Relaxed structures: R-3 Mo3Te4(11-20) on P63/mmc Ru(0001)

1 cell of Mo3Te4(11-20) on 11 of Ru(0001), with [1-10-1] along [5-4-10]; the film is strained by +0.6% and −1.2% in the plane and +0.9% along its normal. The learned potential PET-MAD placed the film on the substrate, for up to three pairs of terminations. DFT then relaxed up to 6 Å on each side of the interface, with the rest of the substrate held and the rest of the film rigid, and the same atoms of each slab alone.

The interface (18 Mo, 66 Ru and 24 Te atoms), relaxed in r2SCAN+rVV10:
108
Lattice="-1.3496 7.0126 0 -9.4471 -2.3375 0 0 0 40.96" pbc="T T F"
Ru -9.446 -0.78 6.658
Ru -6.747 -0.78 6.658
Ru -4.048 -0.78 6.658
Ru -8.097 1.557 6.658
Ru -5.398 1.557 6.658
Ru -2.698 1.557 6.658
Ru -9.446 3.895 6.658
Ru -6.747 3.895 6.658
Ru -4.048 3.895 6.658
Ru -1.349 3.895 6.658
Ru -2.698 6.232 6.658
Ru -8.097 -1.558 8.711
Ru -9.447 0.78 8.711
Ru -6.748 0.779 8.711
Ru -4.049 0.78 8.711
Ru -1.349 0.779 8.711
Ru -8.097 3.117 8.711
Ru -5.398 3.117 8.711
Ru -2.699 3.117 8.711
Ru -6.748 5.455 8.711
Ru -4.049 5.455 8.711
Ru -1.349 5.455 8.711
Ru -9.448 -0.78 10.862
Ru -6.749 -0.78 10.862
Ru -4.049 -0.78 10.862
Ru -8.098 1.557 10.862
Ru -5.399 1.557 10.862
Ru -2.7 1.557 10.862
Ru -9.448 3.895 10.862
Ru -6.749 3.895 10.862
Ru -4.049 3.895 10.862
Ru -1.35 3.895 10.862
Ru -2.7 6.232 10.862
Ru -8.106 -1.567 13.009
Ru -9.451 0.773 13.013
Ru -6.749 0.783 13.013
Ru -4.048 0.774 13.004
Ru -1.351 0.778 13.002
Ru -8.094 3.115 12.993
Ru -5.407 3.112 12.99
Ru -2.702 3.113 13.001
Ru -6.747 5.44 13.006
Ru -4.047 5.444 12.997
Ru -1.349 5.453 13
Ru -9.459 -0.77 15.141
Ru -6.757 -0.779 15.105
Ru -4.041 -0.798 15.129
Ru -5.384 1.579 15.113
Ru -9.427 3.875 15.115
Ru -6.749 3.869 15.146
Ru -4.074 3.869 15.138
Ru -1.353 3.899 15.124
Ru -2.695 6.236 15.115
Ru -8.117 1.571 15.157
Ru -2.684 1.555 15.156
Ru -6.768 5.441 17.147
Ru -8.088 -1.577 17.153
Ru -1.314 0.741 17.21
Ru -6.743 0.794 17.155
Ru -4.09 0.778 17.198
Ru -8.085 3.138 17.204
Ru -2.737 3.142 17.229
Ru -4.015 5.428 17.171
Ru -1.334 5.511 17.154
Ru -9.444 0.756 17.285
Ru -5.409 3.08 17.264
Te -7.939 -0.14 19.32
Mo -2.712 1.533 19.319
Te -5.394 5.991 19.321
Te -1.516 4.212 19.443
Mo -5.42 1.291 19.712
Mo -4.268 3.605 19.943
Te -7.032 3.295 20.534
Te -0.788 0.576 21.003
Mo -3.446 0.329 21.587
Mo -2.363 2.756 21.682
Te -6.037 -0.187 22.192
Mo -5.027 2.403 22.245
Te -3.881 4.843 22.556
Te -9.479 1.66 22.793
Te -3.145 1.48 24.012
Te -8.743 -1.86 24.141
Mo -7.553 0.649 24.447
Te -6.603 3.283 24.638
Mo -0.763 2.589 25.107
Mo -9.188 2.692 25.334
Te -5.527 -0.352 25.989
Te -2.373 4.646 25.985
Mo -8.161 -0.736 26.643
Mo -7.13 1.701 26.875
Te -1.299 1.013 27.345
Mo -9.795 1.307 27.527
Te -8.599 3.809 27.836
Te -4.758 2.803 27.968
Te -7.884 0.296 29.186
Te -4.028 -0.695 29.301
Mo -2.837 1.805 29.619
Te -1.859 4.471 29.841
Mo -5.509 1.397 30.284
Mo -4.493 3.861 30.509
Te -0.796 0.856 31.188
Te -7.13 3.46 31.196
Mo -3.48 0.438 31.808
Mo -2.465 2.856 31.983
Te -6.069 -0.081 32.542
Mo -5.055 2.441 32.642
Te -3.937 4.973 33.084
Te -3.068 1.581 34.332

The strained slab of R-3 Mo3Te4(11-20) alone (18 Mo and 24 Te atoms), relaxed in r2SCAN+rVV10:
42
Lattice="-1.3496 7.0126 0 -9.4471 -2.3375 0 0 0 30.24" pbc="T T F"
Te -4.856 2.778 6.804
Te -3.926 -0.636 8
Mo -2.873 1.905 8.44
Te -1.851 4.397 8.611
Mo -5.42 1.424 9.088
Mo -4.439 3.922 9.373
Te -0.845 0.831 9.838
Te -7.095 3.38 9.875
Mo -3.451 0.431 10.611
Mo -2.415 2.88 10.879
Te -6.09 -0.17 11.189
Mo -5.064 2.452 11.506
Te -3.919 4.997 11.825
Te -9.474 1.664 11.917
Te -3.133 1.474 13.14
Te -8.731 -1.867 13.27
Mo -7.541 0.642 13.576
Te -6.59 3.277 13.767
Mo -0.751 2.582 14.236
Mo -9.176 2.685 14.463
Te -5.515 -0.359 15.118
Te -2.361 4.639 15.114
Mo -8.149 -0.743 15.771
Mo -7.118 1.694 16.004
Te -1.287 1.007 16.473
Mo -9.783 1.3 16.655
Te -8.587 3.803 16.965
Te -4.746 2.796 17.097
Te -7.872 0.289 18.315
Te -4.016 -0.702 18.429
Mo -2.825 1.798 18.747
Te -1.846 4.464 18.97
Mo -5.497 1.391 19.412
Mo -4.481 3.854 19.638
Te -0.784 0.85 20.317
Te -7.118 3.453 20.325
Mo -3.468 0.431 20.937
Mo -2.453 2.849 21.112
Te -6.057 -0.088 21.671
Mo -5.043 2.434 21.771
Te -3.925 4.966 22.212
Te -3.056 1.575 23.461
